Relaxed crystal structures

Sb2O2(CO3) (C2221), relaxed in r2SCAN+rVV10:
{"group": "C222_1", "cell": {"a": 13.513, "b": 5.325, "c": 5.305}, "sites": [["Sb", "4a", 0.5894, 0, 0], ["Sb", "4a", 0.9094, 0, 0], ["C", "4a", 0.255, 0, 0], ["O", "4a", 0.3512, 0, 0], ["O", "8c", 0.2089, 0.1568, 0.1388], ["O", "4b", 0, 0.2528, 0.25], ["O", "4b", 0, 0.7677, 0.25]]}

Po2O3(CO3) (Cmc21), relaxed in r2SCAN+rVV10:
{"group": "Cmc2_1", "cell": {"a": 4.038, "b": 8.45, "c": 14.689}, "sites": [["Po", "4a", 0, 0.2618, 0.09], ["Po", "4a", 0, 0.4015, 0.4229], ["C", "4a", 0, 0.0772, 0.2531], ["O", "4a", 0, 0.0844, 0.99], ["O", "4a", 0, 0.6952, 0.0614], ["O", "4a", 0, 0.6305, 0.4529], ["O", "4a", 0, 0.0279, 0.1678], ["O", "4a", 0, -0.0245, 0.3172], ["O", "4a", 0, 0.2259, 0.2653]]}

Ce2O3(CO3) (Cmcm), no spin, relaxed in r2SCAN+rVV10:
{"group": "Cmcm", "cell": {"a": 3.778, "b": 7.031, "c": 15.422}, "sites": [["Ce", "8f", 0, 0.3466, 0.0874], ["C", "4c", 0, 0.0942, 0.25], ["O", "4a", 0, 0, 0], ["O", "4c", 0, 0.2761, 0.25], ["O", "8f", 0, 0.0082, 0.1768], ["O", "8f", 0, 0.3213, 0.574]]}

Tl2Po2O5 (I-4m2), relaxed in r2SCAN+rVV10:
{"group": "I-4m2", "cell": {"a": 7.687, "c": 11.787}, "sites": [["Tl", "8i", 0.2808, 0, 0.6222], ["Po", "8i", 0.2485, 0, 0.1265], ["O", "8g", 0.2157, 0.2157, 0], ["O", "8h", 0.3104, 0.8104, 0.25], ["O", "4f", 0, 0.5, 0.5621]]}

Rb2Po2O5 (I-4m2), relaxed in r2SCAN+rVV10:
{"group": "I-4m2", "cell": {"a": 7.771, "c": 11.916}, "sites": [["Rb", "8i", 0.2553, 0, 0.6196], ["Po", "8i", 0.2493, 0, 0.1248], ["O", "8g", 0.2021, 0.2021, 0], ["O", "8h", 0.301, 0.801, 0.25], ["O", "4f", 0, 0.5, 0.563]]}

Tl2W2O7 (Amm2), relaxed in r2SCAN+rVV10:
{"group": "Amm2", "cell": {"a": 10.381, "b": 5.58, "c": 5.616}, "sites": [["Tl", "2a", 0, 0, 0.51], ["Tl", "2b", 0.5, 0, 0.5764], ["W", "4c", 0.1986, 0, 0.0264], ["O", "2a", 0, 0, -0.0213], ["O", "4c", 0.3654, 0, -0.0304], ["O", "8f", 0.1908, 0.2468, 0.2358]]}
